Relaxed structures from a DFT study of an O vacancy in amorphous In-Ga-Zn oxide (In:Ga:Zn = 4:1:1)

They can include metastable forms and reference structures, such as a clean host or a free molecule. Learned potentials proposed many of the starting structures, and made any amorphous part.

A periodic cell (Ga12In48O101Zn12, charge +2), relaxed in r2SCAN:
173
Lattice="13.2307 0 0 0 13.2307 0 0 0 13.2307" pbc="T T T"
O 10.964 4.633 0.142
Ga 2.603 9.933 0.062
O 6.172 12.529 0.245
In 8.036 0.27 0.266
O 0.827 9.644 0.308
In 7.317 8.711 0.359
In 9.464 6.04 0.504
O 3.585 1.584 0.704
Ga 12.775 8.267 0.847
Ga 10.404 3.06 0.853
In 4.588 5.89 0.91
In 12.977 11.314 0.968
In 7.127 3.654 1.13
O 11.549 9.716 1.103
O 8.751 10.035 1.119
O 1.302 12.83 1.247
O 11.18 7.06 1.391
O 11.478 12.794 1.397
In 2.064 3.31 1.475
Zn 5.221 11.447 1.462
O 3.472 10.537 1.575
O 9.024 3.887 1.933
O 0.421 5.013 1.917
O 8.396 7.341 1.907
In 12.85 1.108 1.955
O 3.59 7.341 2.116
O 6.199 9.796 2.057
Ga 4.72 1.163 2.167
O 6.408 1.949 2.235
O 3.304 4.769 2.187
In 10.088 8.717 2.288
O 11.201 2.397 2.366
Zn 1.909 6.35 2.387
O 0.431 7.684 2.438
O 6.145 5.163 2.5
O 8.319 12.967 2.451
Zn 2.264 11.549 2.751
In 4.465 8.973 2.901
In 7.783 10.896 2.867
O 0.99 2.314 2.962
O 4.966 12.743 2.955
O 0.417 10.793 3.096
In 10.392 12.496 3.144
In 12.103 6.209 3.173
O 3.8 2.266 3.314
In 7.387 6.585 3.547
O 9.74 10.497 3.63
In 4.822 4.03 3.729
In 10.181 3.524 3.829
In 7.406 1.171 3.944
O 11.37 8.182 3.912
O 12.141 0.147 3.995
In 0.066 9.002 4.063
O 10.35 5.526 4.158
O 3.672 10.264 4.298
O 1.968 12.647 4.284
O 5.812 7.935 4.357
In 2.404 1.358 4.49
Zn 0.178 3.572 4.624
O 0.138 5.524 4.749
O 8.669 2.553 4.802
O 6.857 10.882 4.807
O 8.547 7.959 4.865
In 4.956 11.942 4.948
O 6.039 2.802 5.036
In 0.146 11.95 4.966
O 9.532 13.106 4.991
O 3.951 5.157 5.192
O 7.525 5.391 5.226
O 1.519 8.007 5.198
Zn 4.582 6.863 5.273
O 11.637 2.941 5.384
In 10.34 9.292 5.427
O 12.267 10.204 5.633
O 6.649 0.158 5.681
O 1.396 2.589 5.691
In 11.205 0.888 5.813
In 7.054 9.04 5.845
O 3.872 0.339 5.882
Ga 7.583 3.662 5.856
In 9.347 6.215 6.043
Ga 0.913 6.487 6.122
In 2.869 9.418 6.065
In 8.254 12.157 6.29
O 1.492 10.901 6.596
In 5.345 1.662 6.709
O 10.605 7.67 6.741
O 8.818 10.163 6.671
O 3.807 7.724 6.795
O 4.431 10.883 6.811
O 12.558 12.819 6.805
O 9.399 4.31 6.991
Zn 3.652 4.78 7.023
O 1.663 5.088 7.179
In 2.794 12.37 7.284
In 11.226 3.423 7.514
Zn 12.861 10.815 7.523
O 10.241 1.528 7.569
O 3.881 2.93 7.586
O 6.96 3.426 7.595
In 1.67 2.825 7.694
O 0.35 7.223 7.762
O 6.365 8.739 7.834
O 8.159 6.321 8.091
O 1.991 0.799 8.259
O 12.88 2.384 8.277
In 11.718 7.787 8.409
O 8.836 12.318 8.351
O 12.1 5.146 8.518
Ga 8.234 4.513 8.594
In 4.642 7.333 8.638
Zn 9.502 10.416 8.561
O 5.447 0.925 8.669
O 11.467 9.913 8.661
In 5.127 10.523 8.743
In 13.063 0.405 8.779
O 4.35 5.324 8.791
Ga 0.743 5.528 8.793
Zn 5.437 3.518 8.99
Ga 7.575 7.786 8.978
Ga 9.789 0.583 9.069
O 0.392 11.716 9.21
O 3.474 11.887 9.25
Zn 7.004 0.075 9.436
O 1.52 3.793 9.608
O 8.839 8.91 9.616
In 3.552 0.952 9.734
O 9.705 4.054 9.829
O 4.094 8.992 9.76
O 6.369 11.571 9.986
O 11.311 0.292 10.081
O 8.394 1.241 10.068
O 7.023 4.143 10.131
O 1.775 6.356 10.092
Ga 11.194 5.099 10.17
O 10.966 6.969 10.225
O 6.296 7.196 10.204
Zn 2.093 10.914 10.157
O 0.847 9.493 10.423
O 4.234 2.929 10.548
In 3.102 4.758 10.623
In 12.356 10.683 10.583
O 1.683 1.026 11.026
Ga 9.858 8.252 11.037
O 12.512 4.405 11.203
In 0.533 2.727 11.328
In 8.49 2.946 11.315
In 1.372 7.838 11.411
O 10.799 9.708 11.541
O 4.346 0.344 11.598
In 6.434 5.522 11.636
In 4.86 8.144 11.617
O 4.274 5.996 11.776
In 5.284 11.682 11.76
O 2.991 11.308 12.082
O 12.59 11.958 12.206
In 11.237 0.346 12.29
In 5 2.203 12.369
O 8.847 7.614 12.403
O 5.863 9.777 12.402
O 3.031 8.332 12.558
O 9.482 12.396 12.565
In 2.371 0.063 12.731
O 7.068 1.996 12.709
O 1.652 3.936 12.718
O 8.125 4.717 12.671
O 13.206 7.103 12.709
O 9.721 1.903 12.83
O 12.668 1.807 13.03
Zn 10.116 10.664 13.06
O 5.41 4.106 13.216
In 12.985 5.093 13.158
O 6.078 7.078 13.201

A periodic cell (Ga12In48O101Zn12, charge +2), relaxed in HSE06:
173
Lattice="13.2307 0 0 0 13.2307 0 0 0 13.2307" pbc="T T T"
Ga 2.613 9.944 0.056
O 10.966 4.651 0.151
O 6.201 12.476 0.241
In 8.021 0.265 0.284
In 7.319 8.704 0.348
O 0.844 9.656 0.326
In 9.463 6.043 0.504
O 3.656 1.56 0.709
Ga 10.396 3.072 0.838
In 4.622 5.876 0.932
Ga 12.795 8.276 0.852
In 12.965 11.314 0.942
In 7.135 3.646 1.136
O 11.558 9.708 1.087
O 8.756 10.011 1.112
O 1.312 12.78 1.195
O 11.19 7.06 1.389
O 11.486 12.779 1.428
In 2.025 3.369 1.49
Zn 5.212 11.459 1.485
O 3.471 10.53 1.584
In 12.826 1.108 1.905
O 9.024 3.882 1.927
O 0.425 5.043 1.925
O 8.406 7.328 1.914
O 6.207 9.801 2.049
O 3.623 7.343 2.112
Ga 4.745 1.179 2.197
O 3.318 4.77 2.184
O 6.441 1.942 2.258
O 11.21 2.417 2.345
In 10.1 8.716 2.263
Zn 1.926 6.381 2.369
O 6.151 5.15 2.515
O 0.437 7.699 2.451
O 8.322 12.95 2.458
Zn 2.221 11.573 2.714
O 1.059 2.191 2.837
In 4.482 8.98 2.893
In 7.793 10.883 2.857
O 4.97 12.749 2.966
O 0.395 10.798 3.101
In 12.115 6.222 3.168
In 10.393 12.481 3.157
O 3.839 2.263 3.364
In 7.391 6.584 3.548
O 9.736 10.49 3.618
In 4.834 4.031 3.748
In 10.186 3.514 3.813
O 11.368 8.193 3.893
O 12.111 0.145 4.019
In 7.43 1.16 3.96
In 0.053 9.017 4.062
O 10.402 5.497 4.16
O 5.83 7.93 4.344
O 3.715 10.245 4.313
O 1.947 12.648 4.278
In 2.352 1.365 4.421
O 8.676 2.558 4.791
O 0.109 5.606 4.805
O 6.862 10.874 4.801
Zn 0.12 3.701 4.918
O 8.553 7.945 4.872
In 4.959 11.94 4.947
In 0.131 11.955 4.958
O 9.512 13.107 4.99
O 6.052 2.805 5.059
O 3.993 5.179 5.192
O 7.574 5.374 5.2
O 1.485 8.064 5.246
Zn 4.576 6.9 5.28
O 11.603 2.937 5.422
In 10.341 9.278 5.413
O 12.254 10.211 5.623
O 6.643 0.148 5.672
O 1.421 2.598 5.683
In 11.185 0.88 5.816
In 7.071 9.036 5.829
O 3.851 0.326 5.866
Ga 7.595 3.658 5.864
In 9.372 6.195 6.024
In 2.869 9.454 6.063
Ga 0.898 6.555 6.176
In 8.247 12.145 6.277
O 8.829 10.161 6.647
O 1.495 10.925 6.604
In 5.298 1.653 6.672
O 10.616 7.655 6.72
O 3.794 7.758 6.793
O 4.425 10.903 6.82
O 12.539 12.814 6.799
O 9.408 4.315 7.001
Zn 3.623 4.779 7.005
O 1.636 5.101 7.179
In 2.791 12.391 7.283
Zn 12.853 10.815 7.518
O 10.235 1.511 7.572
O 3.863 2.936 7.562
O 6.977 3.449 7.601
In 11.193 3.398 7.556
In 1.681 2.798 7.704
O 0.313 7.217 7.821
O 6.371 8.722 7.805
O 8.173 6.319 8.088
O 12.886 2.365 8.223
O 1.985 0.793 8.295
O 8.826 12.31 8.328
In 11.674 7.778 8.413
O 12.095 5.105 8.537
Zn 9.494 10.406 8.547
Ga 8.235 4.523 8.6
In 4.668 7.337 8.608
O 5.425 0.981 8.651
O 11.466 9.895 8.657
In 5.094 10.522 8.742
In 13.022 0.399 8.752
O 4.355 5.338 8.757
Ga 0.724 5.5 8.808
Zn 5.454 3.476 8.975
Ga 7.571 7.776 8.962
Ga 9.754 0.573 9.063
O 0.349 11.728 9.23
O 3.457 11.892 9.24
Zn 6.96 0.098 9.425
O 1.527 3.778 9.609
O 8.836 8.892 9.6
O 4.122 8.968 9.744
In 3.552 0.947 9.758
O 9.701 4.046 9.835
O 6.334 11.583 9.957
O 11.287 0.326 10.064
O 8.369 1.238 10.063
O 7.027 4.141 10.143
O 1.75 6.33 10.111
Ga 11.194 5.081 10.184
O 10.949 6.952 10.22
O 6.301 7.181 10.191
Zn 2.067 10.961 10.175
In 3.141 4.775 10.548
O 0.856 9.514 10.468
O 4.242 2.935 10.551
In 12.341 10.648 10.582
Ga 9.839 8.236 11.031
O 1.745 1.056 11.094
O 12.508 4.386 11.22
In 8.479 2.94 11.316
In 0.555 2.727 11.368
In 1.387 7.836 11.4
O 10.767 9.697 11.517
O 4.41 0.343 11.584
In 6.437 5.515 11.639
In 4.868 8.124 11.605
O 4.288 5.982 11.754
In 5.319 11.663 11.762
O 3.032 11.323 12.095
O 12.478 11.916 12.204
In 11.207 0.354 12.254
In 5.012 2.213 12.368
O 8.844 7.603 12.406
O 5.893 9.747 12.36
O 3.04 8.355 12.525
O 9.469 12.42 12.588
O 7.07 1.989 12.729
O 8.123 4.716 12.677
O 0.011 7.114 12.72
In 2.457 0.074 12.764
O 9.719 1.926 12.811
O 1.602 3.94 12.762
O 12.642 1.771 12.998
Zn 10.117 10.676 13.039
O 5.428 4.107 13.225
In 12.975 5.117 13.161
O 6.076 7.072 13.2

A periodic cell (Ga12In48O101Zn12, charge +2), relaxed in r2SCAN:
173
Lattice="13.2307 0 0 0 13.2307 0 0 0 13.2307" pbc="T T T"
O 11.018 4.59 0.088
Ga 2.624 9.969 0.114
O 6.166 12.554 0.218
In 8.007 0.316 0.27
O 0.847 9.722 0.34
In 7.315 8.694 0.365
Ga 11.008 2.818 0.46
In 9.491 5.981 0.46
O 3.536 1.697 0.787
Ga 12.819 8.33 0.801
In 12.985 11.381 0.973
In 7.128 3.694 1.098
O 11.561 9.756 1.062
O 8.736 10.042 1.085
In 4.731 5.977 1.157
O 1.234 12.963 1.226
O 11.227 7.058 1.307
O 11.556 12.91 1.437
In 2.002 3.443 1.452
Zn 5.209 11.532 1.478
O 3.461 10.638 1.613
O 0.476 5.108 1.783
O 8.441 7.383 1.841
O 6.16 9.837 2.046
O 8.833 4.432 2.093
O 3.607 7.459 2.138
O 6.361 2.014 2.241
O 11.272 2.437 2.248
O 3.305 4.833 2.199
In 10.102 8.739 2.218
Ga 4.636 1.256 2.283
In 13.021 0.99 2.387
Zn 1.948 6.441 2.361
O 0.449 7.737 2.409
O 8.282 12.995 2.416
O 6.174 5.171 2.544
In 7.769 10.902 2.824
Zn 2.323 11.642 2.912
O 0.962 2.556 3.038
In 4.436 9.082 3.005
O 4.947 12.808 2.989
In 12.101 6.267 3.122
O 0.447 10.888 3.12
In 10.334 12.522 3.091
In 8.023 6.08 3.387
O 3.773 2.341 3.472
In 10.191 3.569 3.65
O 9.735 10.522 3.574
In 4.855 4.092 3.806
O 11.404 8.228 3.83
In 7.386 1.186 3.946
In 0.1 9.073 4.032
O 1.681 13.08 4.046
O 12.026 0.127 4.069
O 10.257 5.603 4.099
O 3.487 10.445 4.303
O 8.68 2.622 4.671
Zn 0.063 3.581 4.658
O 0.093 5.533 4.688
O 5.509 8.299 4.654
O 8.57 7.92 4.822
O 6.887 10.957 4.778
In 2.458 1.584 4.855
O 9.43 13.18 4.933
O 6.086 2.817 5.037
In 4.965 11.925 4.98
In 0.172 12.024 5.018
O 3.946 5.317 5.14
O 1.532 8.03 5.172
O 7.502 5.394 5.258
O 11.47 3.011 5.385
In 10.354 9.279 5.358
Zn 4.636 6.952 5.549
O 12.272 10.225 5.6
O 6.6 0.197 5.712
In 11.105 0.94 5.802
O 0.772 2.236 5.834
In 7.099 9.055 5.778
O 3.825 0.207 5.916
Ga 7.643 3.653 5.868
Ga 0.896 6.507 6.055
In 2.9 9.388 6.114
In 9.274 6.272 6.156
In 8.218 12.15 6.239
O 1.478 10.944 6.536
In 5.271 1.695 6.642
O 3.43 2.761 6.639
O 8.888 10.186 6.588
O 10.677 7.66 6.673
O 4.379 10.85 6.845
O 12.442 12.83 6.824
Zn 3.595 4.686 6.888
O 9.355 4.313 7.005
O 1.578 5.044 7.065
O 3.678 7.691 7.075
In 2.769 12.334 7.381
Zn 12.83 10.812 7.487
O 10.231 1.529 7.612
O 6.948 3.409 7.588
In 11.17 3.417 7.582
In 1.493 2.808 7.666
O 0.364 7.241 7.725
O 6.471 8.946 7.78
O 8.151 6.355 8.103
O 1.935 0.821 8.293
O 8.736 12.31 8.298
O 12.1 5.153 8.434
In 11.735 7.848 8.365
Zn 9.444 10.407 8.506
Ga 8.19 4.533 8.588
O 4.322 4.985 8.624
O 11.443 9.942 8.635
O 5.306 1.278 8.708
Ga 0.767 5.567 8.714
In 5.141 10.379 8.728
In 12.962 0.34 8.772
O 12.762 2.391 8.763
Ga 7.454 7.84 8.914
In 4.103 7.001 9.019
Ga 9.684 0.521 9.052
Zn 5.496 3.427 9.104
O 0.409 11.694 9.178
O 3.479 11.916 9.312
Zn 6.839 0.201 9.407
O 1.532 3.869 9.505
O 8.779 8.926 9.571
In 3.428 0.944 9.83
O 9.718 4.072 9.801
O 4 8.977 9.809
O 1.958 6.429 9.92
O 6.236 11.694 9.911
O 11.184 0.061 10.03
O 8.313 1.264 10.041
O 7.039 4.153 10.133
Ga 11.166 5.189 10.084
O 10.937 7.032 10.145
O 6.25 7.234 10.155
Zn 2.105 10.909 10.204
O 0.836 9.497 10.404
O 4.169 2.918 10.621
In 12.333 10.68 10.552
In 2.955 4.62 10.854
In 0.32 2.773 11.01
Ga 9.788 8.27 10.979
O 1.607 1.104 11.076
O 12.582 4.649 11.076
In 8.485 2.97 11.32
O 4.276 6.112 11.301
In 1.489 7.863 11.338
O 10.765 9.707 11.496
In 6.394 5.57 11.588
In 4.893 8.227 11.622
O 4.293 0.391 11.675
In 5.257 11.718 11.746
O 2.977 11.344 12.113
In 11.168 0.252 12.209
O 12.586 11.953 12.186
O 8.83 7.588 12.365
O 5.944 9.829 12.357
In 4.951 2.257 12.459
O 1.631 3.965 12.567
O 8.101 4.723 12.625
O 0.042 7.213 12.626
O 3.06 8.364 12.595
O 9.44 12.379 12.612
O 12.39 1.98 12.685
O 7.021 2.059 12.731
In 2.344 0.134 12.76
O 9.65 1.889 12.83
Zn 10.088 10.633 13.017
In 13.003 5.222 13.055
O 5.356 4.256 13.168
O 6.011 7.095 13.161

A periodic cell (Ga12In48O101Zn12, charge +2), relaxed in HSE06:
173
Lattice="13.2307 0 0 0 13.2307 0 0 0 13.2307" pbc="T T T"
O 11.014 4.608 0.094
Ga 2.629 9.986 0.122
O 6.169 12.53 0.224
In 7.99 0.309 0.283
Ga 10.987 2.831 0.428
In 7.32 8.69 0.355
O 0.856 9.752 0.363
In 9.481 5.98 0.462
O 3.563 1.686 0.79
Ga 12.834 8.35 0.808
In 12.977 11.402 0.963
In 7.122 3.691 1.097
O 11.572 9.761 1.062
O 8.741 10.026 1.077
In 4.752 5.966 1.178
O 1.179 13.008 1.194
O 11.232 7.062 1.303
In 1.971 3.485 1.447
Zn 5.207 11.537 1.507
O 11.528 12.891 1.454
O 3.468 10.623 1.631
O 0.477 5.136 1.759
O 8.45 7.377 1.846
O 8.818 4.43 2.086
O 3.636 7.458 2.134
O 6.174 9.844 2.054
O 11.242 2.452 2.217
O 3.304 4.832 2.19
In 10.113 8.739 2.195
In 12.961 1.017 2.332
Ga 4.636 1.263 2.301
O 6.361 2.014 2.254
Zn 1.956 6.466 2.345
O 0.448 7.753 2.418
O 8.279 12.985 2.43
O 6.172 5.153 2.557
In 7.782 10.893 2.822
O 0.934 2.544 2.978
In 4.476 9.062 3.014
Zn 2.341 11.581 2.968
O 4.947 12.817 3.012
In 12.099 6.283 3.116
O 0.455 10.886 3.132
In 10.339 12.506 3.109
In 8.039 6.068 3.379
O 3.775 2.342 3.495
In 10.183 3.565 3.639
O 9.733 10.514 3.562
In 4.859 4.086 3.821
O 11.4 8.238 3.817
In 7.378 1.189 3.945
In 0.088 9.08 4.037
O 12.048 0.136 4.053
O 10.274 5.587 4.07
O 1.754 13.024 4.119
O 3.528 10.406 4.322
Zn 0.08 3.575 4.63
O 5.551 8.271 4.643
O 8.681 2.613 4.657
O 0.084 5.539 4.678
O 8.576 7.913 4.844
O 6.893 10.954 4.78
In 2.49 1.551 4.874
O 9.466 13.162 4.941
In 4.977 11.916 4.994
In 0.176 12.029 5.01
O 6.092 2.813 5.051
O 3.994 5.319 5.155
O 7.538 5.375 5.239
O 1.497 8.047 5.204
In 10.353 9.266 5.349
O 11.483 2.995 5.365
Zn 4.652 6.966 5.58
O 12.263 10.236 5.586
O 6.625 0.197 5.704
In 11.124 0.934 5.787
O 0.822 2.259 5.81
In 7.111 9.058 5.775
O 3.863 0.198 5.946
Ga 7.657 3.644 5.868
Ga 0.868 6.505 6.058
In 2.882 9.394 6.129
In 9.266 6.27 6.16
In 8.236 12.149 6.226
In 5.285 1.691 6.648
O 8.902 10.192 6.571
O 1.481 10.949 6.557
O 3.442 2.746 6.665
O 10.676 7.647 6.662
O 12.456 12.838 6.809
Zn 3.573 4.673 6.882
O 4.371 10.847 6.859
O 9.375 4.321 7.007
O 1.567 5.046 7.063
O 3.681 7.714 7.084
In 2.777 12.337 7.385
In 11.187 3.412 7.54
Zn 12.825 10.818 7.481
O 10.248 1.533 7.588
O 6.969 3.413 7.587
In 1.496 2.79 7.667
O 0.327 7.216 7.733
O 6.486 8.955 7.775
O 8.136 6.348 8.091
O 1.94 0.814 8.307
O 8.741 12.316 8.277
O 12.098 5.118 8.439
In 11.709 7.839 8.359
Zn 9.44 10.397 8.496
Ga 8.195 4.533 8.59
O 4.311 4.997 8.618
O 11.45 9.923 8.63
O 5.3 1.292 8.708
O 12.779 2.384 8.711
Ga 0.76 5.553 8.711
In 5.135 10.367 8.728
In 12.937 0.345 8.756
Ga 7.444 7.83 8.911
Ga 9.664 0.544 9.025
In 4.095 6.996 9.021
Zn 5.491 3.44 9.105
O 0.363 11.71 9.204
O 3.463 11.921 9.312
Zn 6.82 0.201 9.414
O 1.527 3.863 9.509
O 8.782 8.903 9.559
In 3.429 0.943 9.841
O 9.691 4.084 9.82
O 4.032 8.953 9.804
O 1.94 6.429 9.924
O 6.206 11.691 9.911
O 11.163 0.12 10.011
O 8.298 1.275 10.023
O 7.027 4.158 10.139
Ga 11.161 5.169 10.076
O 10.933 7.015 10.132
O 6.258 7.224 10.166
Zn 2.075 10.966 10.226
O 0.846 9.523 10.443
O 4.161 2.923 10.635
In 12.32 10.65 10.556
In 2.952 4.622 10.845
In 0.34 2.777 11.038
Ga 9.781 8.252 10.973
O 1.632 1.124 11.111
O 12.563 4.627 11.089
In 8.459 2.97 11.316
O 4.27 6.11 11.291
In 1.499 7.873 11.329
O 10.742 9.696 11.481
In 6.386 5.567 11.594
In 4.898 8.217 11.625
O 4.317 0.397 11.669
In 5.264 11.712 11.758
O 2.986 11.379 12.145
In 11.128 0.267 12.165
O 12.479 11.923 12.19
O 5.947 9.815 12.349
O 8.834 7.578 12.369
In 4.951 2.262 12.46
O 1.62 3.976 12.567
O 8.088 4.72 12.63
O 0.069 7.233 12.633
O 3.06 8.397 12.571
O 9.417 12.399 12.613
O 12.358 1.974 12.662
O 7.013 2.052 12.748
In 2.378 0.162 12.79
O 9.634 1.905 12.804
In 12.985 5.253 13.045
Zn 10.095 10.652 13.004
O 5.36 4.255 13.174
O 6.007 7.092 13.167

A periodic cell (Ga12In48O101Zn12), relaxed in r2SCAN:
173
Lattice="13.2307 0 0 0 13.2307 0 0 0 13.2307" pbc="T T T"
O 6.046 7.09 0.034
Ga 2.6 9.914 0.128
In 8.079 0.263 0.26
O 10.982 4.671 0.319
O 0.793 9.706 0.301
O 6.345 12.37 0.297
In 7.27 8.768 0.429
Ga 10.926 2.886 0.466
O 3.426 2.07 0.614
In 9.402 6.018 0.65
Ga 12.724 8.343 0.875
In 12.935 11.382 0.895
In 4.593 5.899 1.044
O 8.71 10.126 1.135
In 7.122 3.69 1.21
O 11.534 9.802 1.179
O 1.069 12.973 1.249
O 11.394 12.798 1.346
In 1.873 3.449 1.428
O 11.143 7.134 1.425
Zn 5.162 11.603 1.625
O 3.443 10.351 1.67
O 3.708 12.92 1.68
O 0.39 5.139 1.854
O 8.338 7.463 1.947
In 12.72 1.092 2.063
Ga 4.451 1.306 2.071
O 6.171 9.85 2.08
O 10.977 2.387 2.24
O 8.701 4.573 2.246
O 3.23 4.742 2.231
O 6.15 2.063 2.251
O 3.596 7.321 2.269
In 10.013 8.797 2.323
O 0.438 7.777 2.439
O 8.434 13.098 2.382
Zn 1.892 6.395 2.472
O 5.977 5.136 2.595
Zn 2.329 11.759 2.579
O 0.831 2.411 2.92
In 7.633 11.081 2.926
In 4.502 8.992 2.979
In 10.339 12.45 3.131
In 12.11 6.283 3.188
O 0.634 10.951 3.167
O 5.916 12.579 3.32
O 3.652 2.088 3.502
In 7.498 6.364 3.485
In 10.054 3.571 3.693
O 9.62 10.5 3.659
In 4.674 3.897 3.759
In 7.173 1.054 3.92
O 11.417 8.273 3.894
O 12.078 0.128 3.961
In 0.115 9.13 4.047
O 10.475 5.496 4.25
O 5.895 7.894 4.355
O 3.749 10.343 4.391
In 2.148 1.042 4.467
O 8.559 2.492 4.646
Zn 0.179 3.562 4.603
O 0.232 5.546 4.687
O 8.639 7.85 4.879
O 6.965 10.766 5.036
In 0.313 12.124 4.968
O 9.506 13.006 5.022
O 5.958 2.713 5.068
In 5.114 11.861 5.147
O 3.921 5.147 5.194
Zn 4.641 6.812 5.185
O 1.512 8.069 5.219
O 11.589 2.914 5.291
O 7.536 5.326 5.264
In 10.388 9.288 5.439
O 1.453 2.574 5.624
O 12.295 10.327 5.563
In 11.117 0.875 5.764
Ga 7.536 3.569 5.815
O 3.786 0.182 5.897
In 7.15 8.882 5.879
O 6.657 0.13 5.952
In 9.387 6.171 6.057
Ga 0.932 6.511 6.098
In 2.914 9.415 6.099
In 8.275 12.054 6.356
O 1.524 10.953 6.558
In 5.229 1.586 6.726
O 10.705 7.62 6.708
O 3.864 7.687 6.749
O 8.922 10.059 6.757
O 12.517 12.852 6.783
O 9.398 4.268 6.981
Zn 3.65 4.809 7.023
O 4.403 10.84 6.982
O 1.647 5.087 7.162
In 11.234 3.414 7.417
In 2.79 12.345 7.445
O 10.221 1.53 7.548
Zn 12.853 10.851 7.461
In 1.684 2.812 7.633
O 3.859 2.95 7.566
O 6.95 3.417 7.585
O 0.364 7.221 7.758
O 6.419 8.693 7.884
O 8.208 6.307 8.113
O 12.883 2.41 8.196
O 1.977 0.821 8.363
In 11.723 7.761 8.422
O 8.895 12.261 8.395
O 12.075 5.142 8.493
Ga 8.205 4.481 8.572
In 4.734 7.324 8.594
Zn 9.544 10.383 8.618
In 13.006 0.431 8.719
O 11.517 9.893 8.652
O 5.352 1.037 8.774
O 4.328 5.334 8.789
Ga 0.717 5.519 8.76
In 5.132 10.498 8.878
Ga 9.734 0.593 9.04
Zn 5.412 3.446 8.992
Ga 7.631 7.757 9.033
O 0.384 11.754 9.182
O 3.482 11.93 9.405
Zn 6.903 0.147 9.49
O 1.499 3.791 9.579
O 8.887 8.883 9.682
O 9.646 4.048 9.816
O 4.095 8.92 9.766
In 3.487 0.962 9.904
O 11.287 0.361 10.031
O 8.342 1.27 10.032
O 6.351 11.631 10.049
O 6.97 4.136 10.142
Ga 11.138 5.076 10.118
O 1.634 6.325 10.153
O 10.969 6.947 10.239
O 6.335 7.173 10.232
Zn 2.056 11.05 10.335
O 0.879 9.555 10.427
In 12.347 10.663 10.544
O 4.177 2.97 10.579
In 3.077 4.809 10.594
Ga 9.878 8.209 11.123
O 1.707 1.068 11.247
O 12.342 4.317 11.237
In 0.544 2.781 11.302
In 8.441 2.966 11.318
In 1.358 7.887 11.405
In 4.835 8.102 11.641
O 10.839 9.674 11.591
In 6.451 5.541 11.686
O 4.264 6.01 11.748
O 4.416 0.404 11.758
In 5.312 11.69 11.876
O 12.571 11.984 12.124
In 11.178 0.294 12.189
O 2.989 11.351 12.202
O 5.874 9.734 12.331
In 5.007 2.348 12.395
O 9.443 12.375 12.433
O 8.841 7.597 12.473
O 2.993 8.32 12.583
O 9.735 1.907 12.698
O 1.522 4.098 12.654
O 8.156 4.695 12.686
O 13.092 7.247 12.655
O 7.073 2.025 12.788
In 2.542 0.158 12.998
O 12.473 1.942 13.057
In 12.932 5.254 13.083
Zn 10.044 10.664 13.051
O 5.47 4.218 13.227
